Relaxed structures from a DFT study of EtOH adsorbed on bare monoclinic HfO2(001)

They can include metastable forms and reference structures, such as a clean host or a free molecule. Learned potentials proposed many of the starting structures, and made any amorphous part.

A slab (C2H6Hf32O65), relaxed in r2SCAN+rVV10 with the first 24 atoms held:
105
Lattice="10.179 0 0 0 10.3684 0 0 0 31" pbc="T T F"
O 4.043 3.686 5
O 9.132 3.686 5
O 4.043 8.87 5
O 9.132 8.87 5
O 1.29 1.035 5.263
O 6.38 1.035 5.263
O 1.29 6.219 5.263
O 6.38 6.219 5.263
Hf 2.806 4.949 5.895
Hf 7.896 4.949 5.895
Hf 2.806 10.133 5.895
Hf 7.896 10.133 5.895
Hf 0.106 2.399 6.099
Hf 5.196 2.399 6.099
Hf 0.106 7.583 6.099
Hf 5.196 7.583 6.099
O 1.55 3.67 6.667
O 6.64 3.67 6.667
O 1.55 8.854 6.667
O 6.64 8.854 6.667
O 3.633 1.3 6.998
O 8.723 1.3 6.998
O 3.633 6.484 6.998
O 8.723 6.484 6.998
O 3.924 3.965 7.595
O 9.015 3.969 7.596
O 3.925 9.152 7.59
O 9.017 9.15 7.59
O 0.876 1.597 7.986
O 5.961 1.603 7.989
O 0.875 6.782 7.984
O 5.965 6.782 7.984
Hf 2.461 2.816 8.475
Hf 7.552 2.817 8.472
Hf 2.463 7.999 8.469
Hf 7.555 7.998 8.469
Hf 4.743 0.238 8.816
Hf 9.833 0.237 8.819
Hf 4.749 5.419 8.816
Hf 9.834 5.426 8.819
O 1.226 4.178 9.293
O 6.32 4.174 9.297
O 1.22 9.35 9.3
O 6.325 9.37 9.28
O 3.187 1.311 9.73
O 8.285 1.323 9.725
O 3.199 6.501 9.721
O 8.29 6.507 9.723
O 3.582 3.849 10.213
O 8.673 3.868 10.212
O 3.588 9.041 10.19
O 8.684 9.049 10.2
O 0.463 1.016 10.649
O 5.557 6.19 10.639
O 5.54 1 10.659
O 0.476 6.21 10.65
Hf 2.045 4.948 11.118
Hf 7.131 4.954 11.122
Hf 2.058 10.148 11.105
Hf 7.127 10.127 11.11
Hf 4.313 2.363 11.491
Hf 9.405 2.377 11.465
Hf 4.317 7.554 11.454
Hf 9.434 7.58 11.469
O 5.923 8.744 11.915
O 0.801 3.607 11.951
O 5.892 3.602 11.957
O 0.823 8.818 11.988
O 7.915 1.24 12.34
O 2.869 6.395 12.341
O 7.975 6.42 12.335
O 2.828 1.226 12.361
O 3.146 3.882 12.922
O 8.228 3.904 12.936
O 3.17 9.078 12.883
O 8.242 9.086 12.889
O 0.102 1.547 13.286
O 5.198 1.533 13.314
O 5.244 6.696 13.259
O 0.172 6.755 13.307
Hf 1.585 2.79 13.827
Hf 6.638 2.817 13.841
Hf 6.718 7.949 13.794
Hf 1.563 8.096 13.87
Hf 8.982 0.287 14.023
Hf 3.972 5.425 14.016
Hf 9.1 5.428 14.024
Hf 3.95 0.194 14.088
O 5.591 9.341 14.624
O 0.426 4.172 14.683
O 5.463 4.178 14.692
O 0.266 9.376 14.679
O 2.733 1.546 14.941
O 7.858 6.667 14.935
O 7.785 1.555 14.959
O 2.792 6.715 14.959
O 2.926 9.155 15.617
H 3.273 8.219 15.687
H 1.715 0.054 16.648
C 2.364 9.59 16.903
H 0.768 8.149 16.993
H 3.203 9.954 17.5
C 1.633 8.462 17.58
H 2.28 7.6 17.748
H 1.272 8.811 18.55

A slab (C2H6Hf32O65), relaxed in r2SCAN+rVV10 with the first 24 atoms held:
105
Lattice="10.179 0 0 0 10.3684 0 0 0 31" pbc="T T F"
O 4.043 3.686 5
O 9.132 3.686 5
O 4.043 8.87 5
O 9.132 8.87 5
O 1.29 1.035 5.263
O 6.38 1.035 5.263
O 1.29 6.219 5.263
O 6.38 6.219 5.263
Hf 2.806 4.949 5.895
Hf 7.896 4.949 5.895
Hf 2.806 10.133 5.895
Hf 7.896 10.133 5.895
Hf 0.106 2.399 6.099
Hf 5.196 2.399 6.099
Hf 0.106 7.583 6.099
Hf 5.196 7.583 6.099
O 1.55 3.67 6.667
O 6.64 3.67 6.667
O 1.55 8.854 6.667
O 6.64 8.854 6.667
O 3.633 1.3 6.998
O 8.723 1.3 6.998
O 3.633 6.484 6.998
O 8.723 6.484 6.998
O 3.929 3.969 7.573
O 9.019 3.964 7.594
O 3.925 9.146 7.593
O 9.015 9.157 7.595
O 0.873 1.597 7.987
O 5.961 1.598 7.988
O 0.873 6.782 7.994
O 5.962 6.788 7.987
Hf 2.472 2.808 8.457
Hf 7.561 2.804 8.47
Hf 2.461 8.004 8.479
Hf 7.555 7.996 8.468
Hf 4.757 0.222 8.819
Hf 9.824 0.248 8.825
Hf 4.739 5.422 8.807
Hf 9.839 5.413 8.825
O 1.219 4.151 9.303
O 6.338 4.196 9.266
O 6.322 9.345 9.304
O 1.224 9.371 9.298
O 3.199 1.306 9.723
O 8.271 1.306 9.718
O 3.188 6.495 9.727
O 8.286 6.501 9.729
O 3.603 3.853 10.14
O 8.698 3.858 10.213
O 3.575 9.028 10.205
O 8.676 9.044 10.205
O 5.555 0.987 10.642
O 0.465 1.032 10.668
O 0.456 6.184 10.666
O 5.539 6.182 10.659
Hf 2.062 4.937 11.104
Hf 7.13 4.942 11.086
Hf 2.044 10.143 11.105
Hf 7.145 10.144 11.124
Hf 4.332 2.387 11.424
Hf 9.473 2.426 11.523
Hf 4.298 7.532 11.496
Hf 9.407 7.566 11.459
O 5.966 3.529 11.873
O 0.791 8.8 11.937
O 0.859 3.632 12.042
O 5.849 8.826 11.973
O 7.986 1.249 12.339
O 2.811 1.294 12.342
O 7.886 6.441 12.342
O 2.808 6.39 12.359
O 3.258 3.875 12.765
O 8.256 3.912 12.917
O 3.131 9.077 12.877
O 8.21 9.1 12.914
O 5.219 1.526 13.251
O 0.067 6.747 13.309
O 5.162 6.736 13.322
O 0.159 1.614 13.384
Hf 1.852 2.674 13.831
Hf 6.698 2.778 13.788
Hf 1.541 8.017 13.832
Hf 6.624 7.993 13.818
Hf 4.064 0.132 13.994
Hf 9.063 0.273 14.036
Hf 8.894 5.528 14.006
Hf 3.881 5.361 14.093
O 5.604 4.205 14.58
O 0.344 9.353 14.689
O 0.22 4.223 14.773
O 5.509 9.329 14.752
O 2.742 1.216 14.927
O 7.799 1.492 14.943
O 2.689 6.801 14.917
O 7.747 6.756 14.976
O 2.792 3.941 15.29
H 0.839 4.635 15.394
H 3.816 2.784 16.643
C 3.092 3.602 16.653
H 4.583 5.126 16.958
H 2.177 3.227 17.124
C 3.634 4.801 17.397
H 2.933 5.636 17.377
H 3.833 4.532 18.436

A slab (C2H6Hf32O65), relaxed in r2SCAN+rVV10 with the first 24 atoms held:
105
Lattice="10.179 0 0 0 10.3684 0 0 0 31" pbc="T T F"
O 4.043 3.686 5
O 9.132 3.686 5
O 4.043 8.87 5
O 9.132 8.87 5
O 1.29 1.035 5.263
O 6.38 1.035 5.263
O 1.29 6.219 5.263
O 6.38 6.219 5.263
Hf 2.806 4.949 5.895
Hf 7.896 4.949 5.895
Hf 2.806 10.133 5.895
Hf 7.896 10.133 5.895
Hf 0.106 2.399 6.099
Hf 5.196 2.399 6.099
Hf 0.106 7.583 6.099
Hf 5.196 7.583 6.099
O 1.55 3.67 6.667
O 6.64 3.67 6.667
O 1.55 8.854 6.667
O 6.64 8.854 6.667
O 3.633 1.3 6.998
O 8.723 1.3 6.998
O 3.633 6.484 6.998
O 8.723 6.484 6.998
O 3.925 3.962 7.593
O 9.015 3.972 7.595
O 9.019 9.148 7.593
O 3.929 9.153 7.572
O 0.874 1.598 7.994
O 5.963 1.603 7.986
O 0.873 6.78 7.987
O 5.962 6.782 7.987
Hf 2.461 2.818 8.479
Hf 7.555 2.811 8.468
Hf 2.473 7.992 8.457
Hf 7.561 7.988 8.47
Hf 4.739 0.237 8.807
Hf 9.839 0.229 8.824
Hf 4.758 5.406 8.819
Hf 9.825 5.431 8.825
O 1.224 4.185 9.299
O 6.323 4.16 9.304
O 1.219 9.334 9.302
O 6.338 9.379 9.266
O 3.188 1.311 9.728
O 8.286 1.317 9.728
O 3.2 6.49 9.723
O 8.272 6.49 9.718
O 3.603 9.036 10.138
O 3.576 3.844 10.207
O 8.677 3.859 10.205
O 8.697 9.041 10.212
O 5.556 6.172 10.641
O 0.456 1 10.665
O 5.54 0.998 10.658
O 0.466 6.215 10.668
Hf 2.044 4.957 11.107
Hf 7.146 4.96 11.124
Hf 2.062 10.119 11.103
Hf 7.13 10.125 11.086
Hf 4.331 7.57 11.423
Hf 4.299 2.347 11.496
Hf 9.409 2.382 11.459
Hf 9.472 7.609 11.522
O 0.794 3.614 11.941
O 5.963 8.715 11.874
O 5.849 3.641 11.973
O 0.856 8.815 12.04
O 7.888 1.257 12.34
O 7.987 6.432 12.339
O 2.813 6.473 12.343
O 2.808 1.203 12.361
O 3.255 9.055 12.761
O 3.132 3.888 12.88
O 8.211 3.914 12.914
O 8.252 9.096 12.914
O 5.221 6.709 13.25
O 0.07 1.563 13.309
O 5.164 1.551 13.319
O 0.163 6.794 13.381
Hf 1.545 2.827 13.837
Hf 6.625 2.808 13.818
Hf 1.851 7.859 13.832
Hf 6.696 7.964 13.79
Hf 8.895 0.344 14.003
Hf 4.066 5.316 13.993
Hf 9.064 5.456 14.035
Hf 3.879 0.175 14.087
O 5.596 9.388 14.582
O 0.348 4.167 14.69
O 5.511 4.146 14.751
O 0.215 9.398 14.758
O 2.697 1.609 14.925
O 2.748 6.404 14.93
O 7.801 6.678 14.942
O 7.75 1.572 14.974
O 2.789 9.126 15.288
H 0.811 9.779 15.42
H 3.876 7.968 16.593
C 3.189 8.817 16.631
H 3.733 9.681 17.029
H 1.446 7.643 17.104
C 1.995 8.499 17.501
H 1.318 9.353 17.579
H 2.328 8.245 18.509

A slab (C2H6Hf32O65), relaxed in r2SCAN+rVV10 with the first 24 atoms held:
105
Lattice="10.179 0 0 0 10.3684 0 0 0 31" pbc="T T F"
O 4.043 3.686 5
O 9.132 3.686 5
O 4.043 8.87 5
O 9.132 8.87 5
O 1.29 1.035 5.263
O 6.38 1.035 5.263
O 1.29 6.219 5.263
O 6.38 6.219 5.263
Hf 2.806 4.949 5.895
Hf 7.896 4.949 5.895
Hf 2.806 10.133 5.895
Hf 7.896 10.133 5.895
Hf 0.106 2.399 6.099
Hf 5.196 2.399 6.099
Hf 0.106 7.583 6.099
Hf 5.196 7.583 6.099
O 1.55 3.67 6.667
O 6.64 3.67 6.667
O 1.55 8.854 6.667
O 6.64 8.854 6.667
O 3.633 1.3 6.998
O 8.723 1.3 6.998
O 3.633 6.484 6.998
O 8.723 6.484 6.998
O 3.925 3.968 7.59
O 9.017 3.966 7.59
O 3.924 9.149 7.595
O 9.015 9.153 7.596
O 0.875 1.597 7.984
O 5.965 1.598 7.984
O 0.876 6.78 7.986
O 5.961 6.787 7.989
Hf 2.464 2.814 8.469
Hf 7.556 2.813 8.468
Hf 2.461 7.999 8.475
Hf 7.552 8 8.472
Hf 4.75 0.234 8.816
Hf 9.834 0.241 8.819
Hf 4.744 5.421 8.816
Hf 9.833 5.421 8.819
O 1.22 4.165 9.301
O 6.325 4.185 9.28
O 1.226 9.361 9.293
O 6.32 9.357 9.297
O 3.2 1.316 9.721
O 8.29 1.323 9.723
O 3.187 6.494 9.73
O 8.285 6.507 9.725
O 3.588 3.856 10.19
O 8.684 3.864 10.2
O 3.582 9.032 10.213
O 8.673 9.051 10.212
O 5.558 1.004 10.639
O 0.463 6.199 10.649
O 0.476 1.025 10.65
O 5.54 6.183 10.659
Hf 7.128 4.942 11.11
Hf 2.058 4.963 11.105
Hf 2.045 10.131 11.118
Hf 7.131 10.137 11.122
Hf 4.317 2.368 11.454
Hf 9.435 2.394 11.469
Hf 4.313 7.546 11.491
Hf 9.405 7.561 11.466
O 5.923 3.559 11.915
O 0.823 3.633 11.988
O 0.801 8.79 11.951
O 5.892 8.785 11.957
O 2.87 1.208 12.341
O 7.975 1.235 12.336
O 7.915 6.423 12.34
O 2.828 6.409 12.362
O 3.171 3.891 12.883
O 8.242 3.9 12.89
O 3.146 9.064 12.923
O 8.229 9.086 12.937
O 5.245 1.51 13.259
O 0.172 1.569 13.307
O 0.103 6.73 13.287
O 5.199 6.715 13.314
Hf 6.719 2.763 13.794
Hf 1.586 7.972 13.827
Hf 6.639 7.999 13.841
Hf 1.563 2.91 13.871
Hf 3.973 0.239 14.016
Hf 9.1 0.243 14.025
Hf 8.983 5.47 14.023
Hf 3.951 5.376 14.088
O 5.592 4.156 14.624
O 0.267 4.191 14.68
O 0.427 9.355 14.684
O 5.463 9.36 14.692
O 7.859 1.482 14.936
O 2.734 6.729 14.941
O 2.792 1.529 14.959
O 7.786 6.738 14.959
O 2.928 3.967 15.618
H 3.273 3.03 15.686
H 1.717 5.233 16.648
C 2.37 4.404 16.904
H 0.782 2.954 17.002
H 3.209 4.773 17.496
C 1.644 3.276 17.588
H 2.297 2.419 17.759
H 1.282 3.627 18.555

A slab (C2H6Hf32O65), relaxed in r2SCAN+rVV10 with the first 24 atoms held:
105
Lattice="10.179 0 0 0 10.3684 0 0 0 31" pbc="T T F"
O 4.043 3.686 5
O 9.132 3.686 5
O 4.043 8.87 5
O 9.132 8.87 5
O 1.29 1.035 5.263
O 6.38 1.035 5.263
O 1.29 6.219 5.263
O 6.38 6.219 5.263
Hf 2.806 4.949 5.895
Hf 7.896 4.949 5.895
Hf 2.806 10.133 5.895
Hf 7.896 10.133 5.895
Hf 0.106 2.399 6.099
Hf 5.196 2.399 6.099
Hf 0.106 7.583 6.099
Hf 5.196 7.583 6.099
O 1.55 3.67 6.667
O 6.64 3.67 6.667
O 1.55 8.854 6.667
O 6.64 8.854 6.667
O 3.633 1.3 6.998
O 8.723 1.3 6.998
O 3.633 6.484 6.998
O 8.723 6.484 6.998
O 3.927 3.966 7.59
O 9.014 3.968 7.59
O 9.014 9.149 7.595
O 3.925 9.153 7.596
O 0.876 1.598 7.984
O 5.964 1.598 7.984
O 0.872 6.787 7.989
O 5.965 6.781 7.986
Hf 2.466 2.813 8.468
Hf 7.553 2.814 8.469
Hf 2.462 8 8.472
Hf 7.551 8 8.476
Hf 4.744 0.241 8.819
Hf 9.839 0.235 8.816
Hf 4.743 5.421 8.819
Hf 9.833 5.422 8.816
O 1.236 4.185 9.28
O 6.309 4.165 9.301
O 1.231 9.358 9.297
O 6.315 9.361 9.293
O 3.2 1.323 9.723
O 8.289 1.316 9.721
O 3.195 6.507 9.725
O 8.276 6.494 9.73
O 3.595 3.864 10.2
O 8.677 3.857 10.19
O 8.672 9.032 10.213
O 3.584 9.051 10.212
O 0.468 1.005 10.64
O 5.552 6.199 10.649
O 5.566 1.025 10.651
O 0.451 6.183 10.659
Hf 2.038 4.942 11.11
Hf 7.147 4.963 11.105
Hf 2.042 10.138 11.122
Hf 7.135 10.131 11.118
Hf 4.345 2.395 11.469
Hf 9.406 2.369 11.455
Hf 9.402 7.546 11.492
Hf 4.315 7.561 11.466
O 0.834 3.559 11.916
O 5.912 3.634 11.989
O 0.803 8.785 11.957
O 5.891 8.79 11.951
O 2.886 1.235 12.336
O 7.96 1.208 12.341
O 2.825 6.423 12.34
O 7.918 6.409 12.362
O 3.153 3.901 12.89
O 8.26 3.892 12.883
O 3.139 9.087 12.937
O 8.236 9.065 12.923
O 0.155 1.511 13.26
O 5.261 1.57 13.307
O 0.109 6.716 13.314
O 5.192 6.731 13.287
Hf 1.63 2.763 13.794
Hf 1.549 8.001 13.841
Hf 6.676 7.972 13.827
Hf 6.651 2.912 13.871
Hf 4.011 0.243 14.025
Hf 9.061 0.24 14.016
Hf 3.892 5.471 14.024
Hf 9.041 5.376 14.088
O 0.504 4.157 14.624
O 5.356 4.192 14.68
O 0.372 9.361 14.692
O 5.517 9.356 14.683
O 2.769 1.481 14.936
O 7.824 6.729 14.941
O 7.881 1.532 14.959
O 2.695 6.739 14.959
O 8.02 3.967 15.618
H 8.359 3.026 15.682
H 6.811 5.232 16.652
C 7.465 4.404 16.905
H 5.882 2.949 17.006
H 8.306 4.773 17.494
C 6.743 3.274 17.591
H 7.399 2.419 17.763
H 6.381 3.625 18.558

A slab (C2H6Hf32O65), relaxed in r2SCAN+rVV10 with the first 24 atoms held:
105
Lattice="10.179 0 0 0 10.3684 0 0 0 31" pbc="T T F"
O 4.043 3.686 5
O 9.132 3.686 5
O 4.043 8.87 5
O 9.132 8.87 5
O 1.29 1.035 5.263
O 6.38 1.035 5.263
O 1.29 6.219 5.263
O 6.38 6.219 5.263
Hf 2.806 4.949 5.895
Hf 7.896 4.949 5.895
Hf 2.806 10.133 5.895
Hf 7.896 10.133 5.895
Hf 0.106 2.399 6.099
Hf 5.196 2.399 6.099
Hf 0.106 7.583 6.099
Hf 5.196 7.583 6.099
O 1.55 3.67 6.667
O 6.64 3.67 6.667
O 1.55 8.854 6.667
O 6.64 8.854 6.667
O 3.633 1.3 6.998
O 8.723 1.3 6.998
O 3.633 6.484 6.998
O 8.723 6.484 6.998
O 3.925 3.962 7.593
O 9.015 3.973 7.595
O 9.018 9.149 7.594
O 3.929 9.153 7.573
O 0.873 1.598 7.994
O 5.962 1.604 7.987
O 0.873 6.781 7.987
O 5.961 6.782 7.988
Hf 2.461 2.819 8.479
Hf 7.555 2.812 8.468
Hf 2.472 7.992 8.458
Hf 7.561 7.988 8.47
Hf 4.739 0.238 8.807
Hf 9.839 0.229 8.825
Hf 4.757 5.406 8.819
Hf 9.824 5.432 8.825
O 1.224 4.187 9.298
O 6.322 4.16 9.304
O 1.219 9.335 9.303
O 6.338 9.38 9.266
O 3.188 1.311 9.727
O 8.285 1.317 9.729
O 3.199 6.49 9.723
O 8.271 6.49 9.718
O 3.602 9.037 10.14
O 3.575 3.844 10.206
O 8.676 3.859 10.205
O 8.697 9.041 10.214
O 5.555 6.171 10.642
O 0.456 1 10.665
O 5.539 0.997 10.659
O 0.465 6.217 10.668
Hf 2.044 4.959 11.106
Hf 7.145 4.96 11.124
Hf 2.062 10.121 11.105
Hf 7.13 10.126 11.086
Hf 4.331 7.571 11.424
Hf 4.298 2.347 11.496
Hf 9.407 2.382 11.459
Hf 9.473 7.61 11.523
O 0.791 3.616 11.937
O 5.966 8.713 11.873
O 5.849 3.641 11.973
O 0.858 8.817 12.043
O 7.886 1.256 12.342
O 7.986 6.433 12.339
O 2.811 6.477 12.343
O 2.808 1.205 12.359
O 3.258 9.059 12.766
O 3.13 3.892 12.877
O 8.21 3.915 12.914
O 8.256 9.096 12.917
O 0.067 1.563 13.309
O 5.162 1.551 13.323
O 5.219 6.71 13.251
O 0.159 6.798 13.384
Hf 1.54 2.833 13.832
Hf 6.624 2.808 13.819
Hf 1.852 7.859 13.833
Hf 6.698 7.962 13.789
Hf 8.895 0.344 14.006
Hf 4.063 5.316 13.994
Hf 9.063 5.457 14.035
Hf 3.881 0.176 14.093
O 5.603 9.388 14.581
O 0.344 4.168 14.689
O 5.508 4.144 14.752
O 0.221 9.406 14.774
O 2.689 1.616 14.917
O 2.741 6.401 14.928
O 7.799 6.676 14.943
O 7.747 1.571 14.975
O 2.793 9.125 15.292
H 0.839 9.816 15.397
H 3.849 7.975 16.629
C 3.109 8.779 16.651
H 4.573 10.333 16.963
H 2.205 8.382 17.125
H 2.916 0.436 17.394
C 3.632 9.983 17.402
H 3.845 9.708 18.436

A slab (C2H6Hf32O65), relaxed in r2SCAN+rVV10 with the first 24 atoms held:
105
Lattice="10.179 0 0 0 10.3684 0 0 0 31" pbc="T T F"
O 4.043 3.686 5
O 9.132 3.686 5
O 4.043 8.87 5
O 9.132 8.87 5
O 1.29 1.035 5.263
O 6.38 1.035 5.263
O 1.29 6.219 5.263
O 6.38 6.219 5.263
Hf 2.806 4.949 5.895
Hf 7.896 4.949 5.895
Hf 2.806 10.133 5.895
Hf 7.896 10.133 5.895
Hf 0.106 2.399 6.099
Hf 5.196 2.399 6.099
Hf 0.106 7.583 6.099
Hf 5.196 7.583 6.099
O 1.55 3.67 6.667
O 6.64 3.67 6.667
O 1.55 8.854 6.667
O 6.64 8.854 6.667
O 3.633 1.3 6.998
O 8.723 1.3 6.998
O 3.633 6.484 6.998
O 8.723 6.484 6.998
O 3.932 3.97 7.564
O 9.019 3.964 7.591
O 3.926 9.142 7.587
O 9.013 9.16 7.601
O 0.872 1.592 7.991
O 5.967 1.593 7.974
O 0.873 6.776 8
O 5.964 6.787 7.986
Hf 2.481 2.801 8.449
Hf 7.559 2.804 8.47
Hf 2.464 7.997 8.473
Hf 7.558 7.991 8.473
Hf 4.766 0.217 8.809
Hf 9.822 0.249 8.83
Hf 4.741 5.421 8.809
Hf 9.842 5.403 8.831
O 1.211 4.129 9.317
O 6.341 4.2 9.265
O 6.325 9.332 9.312
O 1.212 9.36 9.302
O 3.213 1.301 9.702
O 8.271 1.296 9.715
O 3.174 6.489 9.731
O 8.284 6.486 9.738
O 3.607 3.852 10.107
O 8.706 3.852 10.195
O 3.563 9.021 10.19
O 8.675 9.02 10.22
O 5.595 1.009 10.6
O 0.466 1.036 10.699
O 0.438 6.159 10.693
O 5.53 6.193 10.661
Hf 2.067 4.92 11.103
Hf 7.153 4.971 11.087
Hf 2.028 10.103 11.098
Hf 7.16 10.159 11.123
Hf 4.383 2.403 11.379
Hf 9.479 2.467 11.533
Hf 4.279 7.533 11.498
Hf 9.391 7.541 11.492
O 5.985 3.543 11.848
O 0.773 8.769 11.955
O 5.77 8.918 11.978
O 0.869 3.648 12.1
O 2.88 1.246 12.29
O 8.014 1.283 12.341
O 2.781 6.369 12.368
O 7.801 6.518 12.358
O 3.327 3.836 12.704
O 8.229 3.997 12.849
O 3.1 9.055 12.87
O 8.181 9.147 12.906
O 5.273 1.542 13.219
O 5.109 6.775 13.312
O 0.177 1.659 13.44
O 0.038 6.697 13.403
Hf 1.982 2.527 13.714
Hf 6.708 2.842 13.777
Hf 6.58 8.044 13.793
Hf 4.144 0.095 13.931
Hf 1.514 8.004 13.864
Hf 9.053 0.298 14.039
Hf 3.829 5.38 14.068
Hf 8.732 5.605 14.123
O 5.54 4.234 14.548
O 0.329 9.38 14.685
O 5.536 9.376 14.794
O 2.867 1.188 14.91
O 7.833 1.563 14.95
O 2.726 6.85 14.94
O 2.364 4.065 15.037
O 7.625 6.914 15.022
O 9.201 4.273 15.467
H 9.012 3.38 15.771
C 2.049 4.122 16.444
H 1.418 4.997 16.603
H 1.47 3.23 16.704
H 3.961 3.331 17.05
H 3.877 5.106 17.034
C 3.321 4.189 17.255
H 3.084 4.206 18.32
